Relaxed crystal structures

PbMgGa2N4 (I-42m), relaxed in r2SCAN:
{"group": "I-42m", "cell": {"a": 4.678, "c": 9.567}, "sites": [["Mg", "2a", 0, 0, 0], ["Ga", "4d", 0, 0.5, 0.25], ["Pb", "2b", 0, 0, 0.5], ["N", "8i", 0.2394, 0.2394, 0.1383]]}

CaGa2SnN4 (I-42m), relaxed in r2SCAN:
{"group": "I-42m", "cell": {"a": 4.837, "c": 9.393}, "sites": [["Ca", "2a", 0, 0, 0], ["Ga", "4d", 0, 0.5, 0.25], ["Sn", "2b", 0, 0, 0.5], ["N", "8i", 0.2697, 0.2697, 0.1423]]}

PbMgGa2N4 (I-42m), relaxed in r2SCANh:
{"group": "I-42m", "cell": {"a": 4.665, "c": 9.527}, "sites": [["Mg", "2a", 0, 0, 0], ["Ga", "4d", 0, 0.5, 0.25], ["Pb", "2b", 0, 0, 0.5], ["N", "8i", 0.2404, 0.2404, 0.1379]]}
